Relaxed point defects in P5Ac6Te2Rb (P63/mmc)

Each is one defect in a periodic cell, named by the atoms that it adds and removes. Nearby atoms may have rearranged, and its site needn't be the most stable one. Unless it was free, the lattice is the bulk crystal's, which may come from another functional.

Ac in place of one P atom (Ac49P39Rb8Te16, charge +1, atomic moments summing to 0.3 μB), relaxed in r2SCAN:
112
Lattice="9.079 0 0 4.5395 7.8626 0 0 0 54.0662" pbc="T T T"
Ac 4.634 2.664 1.627
Ac 6.96 6.634 1.586
Ac 11.434 6.609 1.64
Ac 9.203 2.685 1.689
P 4.536 5.246 3.399
P 2.411 1.376 3.457
P 9.208 5.34 3.46
P 7.011 1.419 3.809
Ac 6.763 4.279 4.998
Ac 4.853 7.675 4.995
Ac 4.569 0.014 5.266
Ac 2.335 3.967 5.278
Ac 7.708 1.827 6.844
P 6.908 6.586 7.147
P 4.713 2.588 7.2
P 11.382 6.72 7.222
Ac 4.605 5.289 8.83
Ac 2.274 1.296 8.892
Ac 9.058 5.228 8.893
Ac 6.24 0.978 9.743
Te 9.055 0.066 10.906
Te 6.833 3.881 10.91
Te 2.33 3.954 10.864
Te 8.568 7.538 11.325
Rb 9.087 2.635 13.625
Rb 4.427 2.575 13.69
Rb 11.264 6.475 13.691
Rb 6.491 6.373 13.79
Te 6.743 3.84 16.148
Te 11.29 3.897 16.142
Te 8.974 7.798 16.111
Te 13.509 7.856 16.15
Ac 2.194 1.265 18.153
Ac 6.71 1.252 18.167
Ac 4.473 5.203 18.163
Ac 9.002 5.193 18.153
P 4.462 2.583 19.91
P 9.005 2.573 19.903
P 6.744 6.511 19.905
P 11.278 6.499 19.909
Ac 6.762 3.902 21.734
Ac 11.297 3.902 21.735
Ac 9.028 7.833 21.738
Ac 13.569 7.836 21.734
P 2.224 1.28 23.489
P 6.765 1.282 23.488
P 4.495 5.213 23.487
P 9.032 5.214 23.49
Ac 4.511 2.606 25.304
Ac 9.051 2.605 25.305
Ac 6.781 6.537 25.304
Ac 11.322 6.537 25.303
P 6.786 3.917 27.066
P 11.326 3.917 27.066
P 9.056 7.848 27.067
P 13.595 7.848 27.067
Ac 2.259 1.306 28.872
Ac 6.798 1.306 28.871
Ac 4.529 5.237 28.872
Ac 9.068 5.237 28.872
P 4.533 2.618 30.645
P 9.073 2.618 30.645
P 6.803 6.55 30.644
P 11.343 6.549 30.644
Ac 0.005 0.005 32.442
Ac 4.545 0.005 32.442
Ac 2.274 3.937 32.442
Ac 6.814 3.937 32.441
P 2.281 1.319 34.225
P 6.821 1.32 34.225
P 4.551 5.251 34.226
P 9.09 5.251 34.225
Ac 4.563 2.639 36.019
Ac 9.103 2.639 36.019
Ac 6.833 6.57 36.018
Ac 11.373 6.57 36.018
Te 0.017 0.011 38.002
Te 4.557 0.011 38.001
Te 2.286 3.942 38.002
Te 6.826 3.942 38.002
Rb 2.309 1.334 40.491
Rb 6.848 1.334 40.49
Rb 4.578 5.266 40.49
Rb 9.118 5.265 40.491
Te 0.064 0.04 43.043
Te 4.606 0.04 43.044
Te 2.336 3.97 43.046
Te 6.874 3.969 43.043
Ac 4.623 2.674 45.005
Ac 9.162 2.675 45.004
Ac 6.892 6.604 45.002
Ac 11.432 6.605 45.006
P 2.349 1.355 46.825
P 6.891 1.359 46.828
P 4.624 5.294 46.824
P 9.156 5.293 46.822
Ac 0.089 0.053 48.585
Ac 4.631 0.054 48.585
Ac 2.362 3.985 48.579
Ac 6.899 3.982 48.587
P 4.621 2.678 50.403
P 9.177 2.682 50.41
P 6.901 6.602 50.427
P 11.434 6.598 50.411
Ac 6.92 1.371 52.149
Ac 2.363 1.367 52.153
Ac 4.64 5.298 52.155
Ac 9.182 5.29 52.152
P 0.083 0.075 53.977
P 4.661 0.072 53.99
P 2.369 3.985 54.023
P 6.907 3.971 53.997

Ac in place of one P atom (Ac49P39Rb8Te16, charge -1, atomic moments summing to 0.6 μB), loosely relaxed in r2SCAN:
112
Lattice="9.079 0 0 4.5395 7.8626 0 0 0 54.0662" pbc="T T T"
Ac 0.035 0.014 0.046
P 2.269 3.927 0.001
P 6.811 3.934 0.008
P 9.079 7.862 0.002
Ac 4.532 2.615 1.767
Ac 9.093 2.823 1.923
Ac 6.996 6.457 1.926
Ac 11.202 6.465 1.893
P 2.281 1.312 3.642
P 6.805 1.321 3.633
P 4.549 5.233 3.629
P 9.103 5.254 3.684
Ac 0.005 0 5.355
Ac 4.551 0.045 5.423
Ac 2.317 3.912 5.422
Ac 6.771 3.907 5.426
P 4.541 2.619 7.237
P 9.074 2.614 7.211
P 6.804 6.546 7.213
P 11.342 6.543 7.216
Ac 2.253 1.296 9
Ac 6.808 1.298 9.004
Ac 4.532 5.239 9.003
Ac 9.069 5.232 8.988
Te 4.539 0 10.996
Te 2.269 3.929 10.996
Te 6.811 3.929 11
Te 4.538 7.858 11.009
Rb 4.537 2.617 13.535
Rb 9.074 2.621 13.538
Rb 6.811 6.545 13.539
Rb 11.342 6.548 13.539
Te 2.265 3.925 16.092
Te 6.803 3.926 16.093
Te 9.073 7.858 16.09
Te 13.613 7.857 16.091
Ac 2.253 1.299 18.082
Ac 6.793 1.299 18.082
Ac 4.523 5.231 18.081
Ac 9.063 5.231 18.081
P 4.528 2.611 19.859
P 9.068 2.611 19.859
P 6.798 6.54 19.86
P 11.338 6.541 19.86
Ac 6.801 3.927 21.665
Ac 11.34 3.927 21.666
Ac 9.07 7.861 21.663
Ac 13.61 7.861 21.664
P 2.264 1.302 23.443
P 6.803 1.302 23.443
P 4.534 5.237 23.441
P 9.073 5.237 23.441
Ac 4.536 2.622 25.236
Ac 9.076 2.622 25.237
Ac 6.806 6.55 25.24
Ac 11.346 6.55 25.24
P 4.54 0.002 27.025
P 9.079 0.002 27.025
P 2.27 3.929 27.028
P 6.809 3.929 27.028
Ac 2.273 1.308 28.818
Ac 6.812 1.308 28.818
Ac 4.542 5.245 28.814
Ac 9.082 5.244 28.814
P 4.546 2.629 30.613
P 9.085 2.629 30.613
P 6.815 6.556 30.616
P 11.355 6.556 30.616
Ac 0.008 0.004 32.393
Ac 4.548 0.004 32.393
Ac 2.279 3.932 32.396
Ac 6.818 3.932 32.396
P 2.281 1.32 34.2
P 6.82 1.32 34.2
P 4.551 5.253 34.199
P 9.09 5.253 34.199
Ac 4.556 2.632 35.98
Ac 9.096 2.631 35.979
Ac 6.825 6.562 35.98
Ac 11.366 6.563 35.981
Te 0.006 0.004 37.977
Te 4.545 0.003 37.974
Te 2.275 3.937 37.973
Te 6.817 3.936 37.973
Rb 2.276 1.313 40.526
Rb 6.811 1.314 40.527
Rb 4.543 5.242 40.526
Rb 9.083 5.245 40.53
Te 0.002 -0.001 43.059
Te 2.27 3.933 43.069
Te 6.806 3.929 43.061
Te 9.081 7.858 43.064
Ac 4.55 2.625 45.074
Ac 9.083 2.621 45.062
Ac 6.812 6.561 45.062
Ac 11.364 6.566 45.061
P 2.276 1.317 46.845
P 4.543 5.245 46.848
P 9.078 5.24 46.829
P 6.815 1.313 46.85
Ac 6.839 3.95 48.647
Ac 11.305 3.947 48.643
Ac 9.068 7.817 48.641
Ac 4.537 7.858 48.71
P 4.521 2.606 50.396
P 9.072 2.629 50.437
P 6.817 6.54 50.435
P 11.327 6.541 50.409
Ac 2.428 1.4 52.162
Ac 6.649 1.374 52.161
Ac 4.511 5.07 52.158
Ac 9.079 5.24 52.297

Ac in place of one Te atom (Ac49P40Rb8Te15, charge +1, atomic moments summing to 0.5 μB), relaxed in r2SCAN:
112
Lattice="9.079 0 0 4.5395 7.8626 0 0 0 54.0662" pbc="T T T"
Ac 4.6 2.607 1.576
Ac 9.126 2.598 1.553
Ac 6.859 6.536 1.561
Ac 11.406 6.539 1.575
P 2.307 1.302 3.393
P 6.873 1.305 3.424
P 9.122 5.199 3.392
P 4.588 5.233 3.455
Ac 0.073 0.006 5.087
Ac 2.291 3.902 5.075
Ac 6.897 3.931 5.087
Ac 9.131 7.832 5.078
P 4.547 2.456 6.979
P 6.93 6.546 6.977
P 11.335 6.572 6.976
P 9.184 2.639 7.081
Ac 4.617 5.142 8.275
Ac 6.885 1.337 8.561
Ac 2.331 1.27 8.701
Ac 9.144 5.275 8.764
Te 2.283 3.806 10.869
Te 6.556 4.53 10.905
Te 9.702 7.813 11.05
Ac 3.897 6.601 11.375
Rb 4.536 2.65 13.691
Rb 8.945 2.704 13.651
Rb 6.975 6.678 13.907
Rb 10.915 6.411 14.217
Te 8.98 0.002 16.136
Te 6.766 3.963 16.194
Te 11.256 3.821 16.27
Te 4.422 0.101 16.369
Ac 4.457 5.235 18.227
Ac 2.137 1.294 18.335
Ac 6.766 1.338 18.275
Ac 8.997 5.239 18.3
P 4.46 2.622 19.997
P 8.99 2.636 20.044
P 6.712 6.523 20.011
P 11.289 6.556 19.986
Ac 4.484 0.008 21.841
Ac 9.014 0 21.86
Ac 6.741 3.943 21.856
Ac 11.3 3.949 21.851
P 2.217 1.314 23.579
P 6.745 1.308 23.588
P 4.478 5.247 23.602
P 9.022 5.247 23.587
Ac 4.499 2.631 25.419
Ac 9.042 2.632 25.413
Ac 6.773 6.568 25.414
Ac 11.306 6.566 25.418
P 4.501 0.004 27.166
P 9.042 0.006 27.163
P 6.773 3.938 27.157
P 11.31 3.938 27.161
Ac 2.248 1.327 28.975
Ac 6.787 1.327 28.975
Ac 4.519 5.255 28.977
Ac 9.056 5.254 28.979
P 4.519 2.63 30.731
P 9.058 2.628 30.731
P 6.788 6.564 30.729
P 11.329 6.562 30.728
Ac 4.535 0.016 32.532
Ac 9.073 0.016 32.532
Ac 6.805 3.95 32.529
Ac 11.343 3.949 32.53
P 2.267 1.324 34.294
P 6.806 1.325 34.294
P 4.537 5.254 34.294
P 9.076 5.255 34.295
Ac 4.551 2.642 36.091
Ac 9.091 2.642 36.091
Ac 6.82 6.573 36.091
Ac 11.361 6.573 36.091
Te 4.541 0.009 38.047
Te 9.081 0.009 38.049
Te 6.811 3.94 38.047
Te 11.351 3.938 38.049
Rb 2.289 1.317 40.543
Rb 6.828 1.318 40.543
Rb 4.558 5.248 40.542
Rb 9.098 5.248 40.543
Te 0.034 0.002 43.021
Te 4.572 0.002 43.021
Te 2.303 3.934 43.02
Te 6.842 3.934 43.021
Ac 4.588 2.631 44.993
Ac 9.129 2.633 44.995
Ac 6.859 6.561 44.994
Ac 11.396 6.563 44.994
P 2.314 1.313 46.782
P 6.853 1.315 46.781
P 4.582 5.245 46.781
P 9.123 5.246 46.784
Ac 4.589 -0.001 48.55
Ac 2.32 3.93 48.548
Ac 6.859 3.931 48.55
Ac 4.59 7.861 48.547
P 4.583 2.615 50.345
P 9.124 2.617 50.345
P 6.854 6.551 50.344
P 11.393 6.55 50.344
Ac 2.323 1.301 52.099
Ac 6.859 1.3 52.093
Ac 4.588 5.228 52.094
Ac 9.134 5.232 52.095
P 2.317 3.927 53.915
P 6.848 3.926 53.906
P 4.58 7.844 53.906
P 9.124 7.854 53.92

Ac in place of one Te atom (Ac49P40Rb8Te15, charge +3), relaxed in r2SCAN:
112
Lattice="9.079 0 0 4.5395 7.8626 0 0 0 54.0662" pbc="T T T"
P 4.451 0.057 0.004
P 8.997 0.055 0.003
P 6.72 3.986 0.012
P 11.265 3.983 0.002
Ac 4.465 2.693 1.664
Ac 9.008 2.694 1.657
Ac 6.74 6.629 1.661
Ac 11.275 6.625 1.651
P 6.699 1.348 3.587
P 2.153 1.36 3.634
P 4.425 5.288 3.599
P 8.978 5.291 3.588
Ac 4.471 0.062 5.234
Ac 8.962 0.056 5.22
Ac 6.727 3.998 5.229
Ac 11.244 4.016 5.212
P 4.482 2.657 7.222
P 8.932 2.673 7.161
P 6.66 6.511 7.205
P 11.161 6.643 7.25
Ac 2.197 1.376 8.59
Ac 4.359 5.319 8.784
Ac 6.797 1.385 8.897
Ac 8.95 5.248 8.893
Te 4.527 0.03 11.016
Te 10.862 3.431 11.1
Te 6.45 4.371 11.129
Ac 6.042 7.561 12.072
Rb 11.501 6.308 13.401
Rb 8.454 2.348 13.693
Rb 4.432 2.662 13.743
Rb 8.313 5.616 14.016
Te 5.233 7.389 15.189
Te 11.169 3.903 15.996
Te 4.823 0.027 16.166
Te 6.785 3.727 16.301
Ac 2.299 1.252 18.042
Ac 4.495 5.19 18.072
Ac 9.098 5.206 18.218
Ac 6.793 1.285 18.378
P 9.157 2.544 19.844
P 4.477 2.576 19.784
P 6.743 6.518 19.754
P 11.388 6.468 19.866
Ac 4.587 7.827 21.739
Ac 2.296 3.897 21.753
Ac 6.821 3.92 21.751
Ac 9.071 7.83 21.762
P 2.285 1.263 23.446
P 6.801 1.274 23.388
P 4.562 5.192 23.433
P 9.069 5.2 23.403
Ac 4.57 2.604 25.319
Ac 9.103 2.602 25.317
Ac 6.835 6.535 25.327
Ac 11.377 6.539 25.315
P 2.278 3.907 27.007
P 6.827 3.901 27.024
P 4.547 7.835 27.012
P 9.098 7.832 27.02
Ac 2.301 1.307 28.887
Ac 6.84 1.305 28.885
Ac 4.569 5.235 28.888
Ac 9.112 5.236 28.885
P 4.558 2.608 30.609
P 9.101 2.606 30.613
P 6.828 6.54 30.607
P 11.371 6.54 30.614
Ac 0.033 0.006 32.452
Ac 4.571 0.006 32.453
Ac 2.302 3.938 32.452
Ac 6.842 3.938 32.452
P 2.293 1.315 34.209
P 6.832 1.315 34.207
P 4.563 5.245 34.209
P 9.101 5.245 34.207
Ac 4.571 2.64 36.027
Ac 9.111 2.64 36.028
Ac 6.841 6.572 36.027
Ac 11.38 6.572 36.027
Te 0.013 0.01 37.999
Te 4.554 0.011 38
Te 2.283 3.943 38
Te 6.823 3.942 38
Rb 2.265 1.339 40.49
Rb 6.805 1.34 40.49
Rb 4.535 5.272 40.49
Rb 9.074 5.272 40.489
Te 4.512 0.054 43.072
Te 9.053 0.054 43.072
Te 6.783 3.986 43.073
Te 11.322 3.984 43.073
Ac 4.527 2.695 45.013
Ac 9.065 2.696 45.012
Ac 6.797 6.627 45.013
Ac 11.335 6.628 45.012
P 2.227 1.372 46.878
P 6.768 1.371 46.878
P 4.496 5.304 46.877
P 9.038 5.303 46.877
Ac 4.507 0.079 48.589
Ac 9.047 0.079 48.59
Ac 6.776 4.011 48.589
Ac 11.317 4.01 48.59
P 4.478 2.681 50.475
P 9.015 2.683 50.476
P 6.748 6.612 50.475
P 11.284 6.613 50.478
Ac 2.218 1.389 52.159
Ac 6.759 1.389 52.157
Ac 4.49 5.32 52.157
Ac 9.027 5.319 52.159

Ac in place of one Te atom (Ac49P40Rb8Te15, charge -1), relaxed in r2SCAN:
112
Lattice="9.079 0 0 4.5395 7.8626 0 0 0 54.0662" pbc="T T T"
Ac 9.063 2.649 1.59
Ac 4.515 2.653 1.594
Ac 6.785 6.584 1.6
Ac 11.334 6.579 1.589
P 6.782 1.337 3.368
P 2.237 1.355 3.425
P 4.504 5.298 3.383
P 9.074 5.285 3.363
Ac 4.533 0.016 5.086
Ac 9.027 0.041 5.103
Ac 6.805 3.965 5.092
Ac 11.307 3.978 5.095
P 4.617 2.686 6.937
P 8.995 2.707 6.94
P 6.759 6.522 6.947
P 11.223 6.616 7.072
Ac 2.319 1.394 8.303
Ac 4.45 5.279 8.559
Ac 6.822 1.347 8.671
Ac 8.967 5.264 8.72
Te 4.555 0.079 10.842
Te 10.937 3.425 10.928
Te 6.448 4.492 11.082
Ac 1.314 0.001 11.315
Rb 11.263 6.382 13.607
Rb 4.45 2.603 13.663
Rb 8.848 2.682 13.895
Rb 7.077 6.293 14.224
Te 11.291 3.884 16.205
Te 4.521 7.773 16.19
Te 9.173 7.854 16.276
Te 6.732 3.783 16.358
Ac 2.254 1.252 18.256
Ac 4.488 5.176 18.302
Ac 9.065 5.186 18.31
Ac 6.828 1.226 18.364
P 4.511 2.544 20.02
P 9.086 2.564 20.022
P 6.78 6.491 19.993
P 11.324 6.472 20.036
Ac 2.266 3.879 21.865
Ac 6.799 3.89 21.856
Ac 4.545 7.817 21.864
Ac 9.06 7.818 21.864
P 2.259 1.262 23.601
P 6.799 1.267 23.582
P 4.534 5.197 23.593
P 9.064 5.192 23.591
Ac 4.541 2.584 25.4
Ac 9.074 2.586 25.4
Ac 6.809 6.514 25.398
Ac 11.345 6.518 25.395
P 2.267 3.906 27.15
P 6.806 3.907 27.159
P 4.536 7.835 27.155
P 9.077 7.838 27.155
Ac 2.271 1.287 28.936
Ac 6.814 1.284 28.933
Ac 4.54 5.216 28.937
Ac 9.085 5.215 28.935
P 4.545 2.608 30.714
P 9.084 2.61 30.714
P 6.815 6.54 30.71
P 11.353 6.541 30.715
Ac 2.282 3.918 32.489
Ac 6.82 3.92 32.49
Ac 4.552 7.85 32.489
Ac 9.088 7.85 32.49
P 2.283 1.313 34.277
P 6.823 1.313 34.274
P 4.553 5.245 34.276
P 9.093 5.244 34.276
Ac 4.562 2.627 36.056
Ac 9.101 2.627 36.056
Ac 6.832 6.558 36.056
Ac 11.371 6.558 36.056
Te 0.012 0.005 38.04
Te 4.551 0.004 38.039
Te 2.28 3.937 38.04
Te 6.822 3.936 38.04
Rb 2.279 1.322 40.536
Rb 6.819 1.322 40.537
Rb 4.548 5.255 40.536
Rb 9.089 5.254 40.537
Te 4.547 0.019 43.017
Te 9.085 0.019 43.015
Te 6.816 3.952 43.016
Te 11.356 3.952 43.015
Ac 4.553 2.653 45.005
Ac 9.096 2.651 45.007
Ac 6.823 6.586 45.007
Ac 11.365 6.584 45.008
P 2.281 1.343 46.778
P 6.818 1.345 46.773
P 4.55 5.273 46.774
P 9.089 5.274 46.771
Ac 4.544 0.028 48.576
Ac 9.077 0.029 48.573
Ac 6.812 3.961 48.578
Ac 11.349 3.964 48.577
P 4.541 2.656 50.332
P 9.079 2.655 50.337
P 6.807 6.589 50.334
P 11.348 6.588 50.344
Ac 2.263 1.34 52.133
Ac 6.796 1.343 52.132
Ac 4.533 5.271 52.129
Ac 9.063 5.271 52.126
P 4.525 0.038 53.892
P 9.073 0.039 53.885
P 6.794 3.97 53.905
P 11.335 3.966 53.885

Ac in place of one Te atom (Ac49P40Rb8Te15, charge +2, atomic moments summing to 0.4 μB), loosely relaxed in r2SCAN:
112
Lattice="9.079 0 0 4.5395 7.8626 0 0 0 54.0662" pbc="T T T"
Ac 4.473 2.729 1.612
Ac 9.018 2.717 1.605
Ac 6.738 6.661 1.611
Ac 11.293 6.652 1.598
P 2.161 1.423 3.546
P 6.705 1.391 3.477
P 4.421 5.359 3.5
P 8.993 5.355 3.469
Ac 4.472 0.095 5.144
Ac 8.956 0.106 5.144
Ac 6.734 4.023 5.135
Ac 11.242 4.052 5.152
P 4.52 2.753 7.082
P 8.908 2.752 7.062
P 6.671 6.557 7.053
P 11.129 6.703 7.182
Ac 2.219 1.42 8.397
Ac 4.376 5.4 8.638
Ac 6.743 1.418 8.797
Ac 8.892 5.301 8.809
Te 4.454 0.079 10.955
Te 10.752 3.359 11.054
Te 6.335 4.542 11.111
Ac 5.835 7.857 11.7
Rb 11.249 6.286 13.585
Rb 4.472 2.582 13.742
Rb 8.742 2.626 13.927
Rb 7.432 6.017 14.174
Te 4.666 7.601 15.819
Te 11.252 3.82 16.123
Te 9.237 7.8 16.236
Te 6.737 3.679 16.357
Ac 2.27 1.158 18.144
Ac 4.502 5.089 18.196
Ac 6.882 1.125 18.292
Ac 9.091 5.112 18.264
P 4.534 2.441 19.878
P 9.123 2.471 19.929
P 6.772 6.417 19.882
P 11.372 6.39 19.942
Ac 2.312 3.802 21.797
Ac 6.828 3.813 21.784
Ac 4.591 7.743 21.804
Ac 9.099 7.747 21.793
P 2.299 1.188 23.513
P 6.824 1.191 23.485
P 4.568 5.115 23.504
P 9.093 5.112 23.481
Ac 4.591 2.532 25.361
Ac 9.121 2.534 25.356
Ac 6.859 6.463 25.357
Ac 11.392 6.466 25.351
P 2.306 3.846 27.071
P 6.851 3.846 27.081
P 4.578 7.772 27.069
P 9.12 7.772 27.079
Ac 2.325 1.256 28.914
Ac 6.871 1.253 28.912
Ac 4.595 5.185 28.914
Ac 9.14 5.183 28.917
P 4.594 2.565 30.65
P 6.862 6.5 30.65
P 9.132 2.566 30.655
P 11.402 6.502 30.654
Ac 2.337 3.905 32.473
Ac 6.873 3.906 32.475
Ac 4.606 7.833 32.475
Ac 9.143 7.834 32.476
P 2.33 1.291 34.233
P 6.871 1.29 34.232
P 4.6 5.219 34.234
P 9.14 5.218 34.233
Ac 4.608 2.619 36.042
Ac 9.148 2.619 36.043
Ac 6.877 6.553 36.041
Ac 11.418 6.553 36.041
Te 2.322 3.927 38.012
Te 6.861 3.926 38.012
Te 4.589 7.856 38.012
Te 9.131 7.856 38.011
Rb 2.3 1.342 40.506
Rb 6.838 1.344 40.509
Rb 4.571 5.273 40.508
Rb 9.108 5.274 40.509
Te 6.808 4.002 43.05
Te 4.541 0.078 43.05
Te 9.083 0.076 43.053
Te 11.352 4.004 43.052
Ac 4.554 2.711 45.005
Ac 9.088 2.72 45.002
Ac 6.828 6.641 45.004
Ac 11.356 6.645 45.004
P 2.25 1.399 46.831
P 6.798 1.398 46.835
P 4.524 5.331 46.83
P 9.066 5.328 46.84
Ac 4.527 0.104 48.566
Ac 9.069 0.097 48.569
Ac 6.795 4.031 48.575
Ac 11.343 4.029 48.57
P 4.5 2.715 50.409
P 9.04 2.717 50.41
P 11.306 6.649 50.413
P 6.771 6.651 50.411
Ac 2.239 1.417 52.131
Ac 6.773 1.418 52.122
Ac 4.505 5.343 52.121
Ac 9.042 5.345 52.12
P 4.466 0.106 53.989
P 9.012 0.104 53.969
P 6.738 4.036 53.998
P 11.278 4.03 53.982

Ac in place of one Rb atom (Ac49P40Rb7Te16, charge +2), relaxed in r2SCAN:
112
Lattice="9.079 0 0 4.5395 7.8626 0 0 0 54.0662" pbc="T T T"
P 9.075 7.858 0.15
P 2.264 3.922 0.162
P 6.807 3.923 0.158
P 13.615 7.861 0.16
Ac 4.549 2.628 1.882
Ac 9.087 2.631 1.883
Ac 6.82 6.558 1.884
Ac 11.355 6.559 1.88
P 2.267 1.289 3.778
P 6.788 1.289 3.782
P 4.529 5.23 3.751
P 9.067 5.239 3.78
Ac 4.541 0.002 5.474
Ac 2.282 3.936 5.481
Ac 6.803 3.934 5.476
Ac 4.541 7.856 5.476
P 9.063 2.604 7.338
P 4.518 2.639 7.402
P 6.746 6.505 7.408
P 11.365 6.508 7.404
Ac 2.256 1.295 9.043
Ac 6.804 1.301 9.047
Ac 9.064 5.232 9.043
Ac 4.524 5.225 9.137
Te 9.069 7.853 11.022
Te 9.057 0.101 11.231
Te 6.894 3.849 11.231
Te 11.231 3.856 11.229
Rb 4.521 2.536 13.516
Ac 9.064 2.602 13.514
Rb 6.873 6.58 13.516
Rb 11.266 6.572 13.516
Te 9.058 0.101 15.801
Te 6.895 3.847 15.801
Te 11.231 3.856 15.804
Te 9.069 7.853 16.011
Ac 4.525 5.225 17.894
Ac 2.256 1.295 17.989
Ac 6.804 1.301 17.986
Ac 9.063 5.232 17.989
P 4.518 2.64 19.63
P 6.746 6.505 19.625
P 11.366 6.507 19.628
P 9.063 2.604 19.695
Ac 4.542 0.003 21.555
Ac 2.282 3.936 21.552
Ac 6.804 3.934 21.555
Ac 4.54 7.857 21.555
P 2.269 1.287 23.254
P 6.788 1.289 23.251
P 4.53 5.231 23.28
P 9.066 5.241 23.252
Ac 9.088 2.632 25.146
Ac 6.82 6.558 25.15
Ac 4.548 2.63 25.15
Ac 11.357 6.558 25.152
P 9.076 0 26.872
P 2.263 3.922 26.872
P 6.81 3.921 26.874
P 9.077 7.86 26.88
Ac 2.282 1.321 28.745
Ac 6.823 1.321 28.744
Ac 4.552 5.255 28.744
Ac 9.091 5.255 28.743
P 4.541 2.622 30.49
P 9.081 2.622 30.492
P 11.351 6.549 30.49
P 6.811 6.55 30.489
Ac 0.014 0.013 32.342
Ac 4.554 0.013 32.343
Ac 2.284 3.943 32.343
Ac 6.823 3.943 32.343
P 2.275 1.313 34.112
P 6.815 1.313 34.111
P 4.545 5.246 34.112
P 9.085 5.246 34.112
Ac 4.558 2.636 35.953
Ac 9.097 2.636 35.953
Ac 6.827 6.568 35.953
Ac 11.367 6.567 35.953
Te 0.003 0.001 37.935
Te 4.543 0 37.936
Te 2.272 3.932 37.936
Te 6.812 3.932 37.935
Rb 2.272 1.31 40.547
Rb 6.811 1.311 40.547
Rb 4.542 5.242 40.547
Rb 9.081 5.242 40.547
Te 2.271 3.93 43.16
Te 6.811 3.929 43.16
Te 4.541 7.861 43.16
Te 9.08 7.86 43.16
Ac 4.557 2.635 45.142
Ac 9.096 2.635 45.141
Ac 6.826 6.566 45.143
Ac 11.366 6.566 45.142
P 2.275 1.313 46.983
P 6.815 1.313 46.984
P 4.544 5.245 46.982
P 9.084 5.245 46.982
Ac 0.014 0.011 48.753
Ac 4.552 0.012 48.751
Ac 2.284 3.943 48.754
Ac 6.822 3.944 48.752
P 4.542 2.621 50.607
P 9.08 2.621 50.604
P 6.811 6.55 50.61
P 11.35 6.551 50.607
Ac 2.28 1.322 52.352
Ac 6.823 1.321 52.355
Ac 4.55 5.254 52.351
Ac 9.092 5.252 52.354
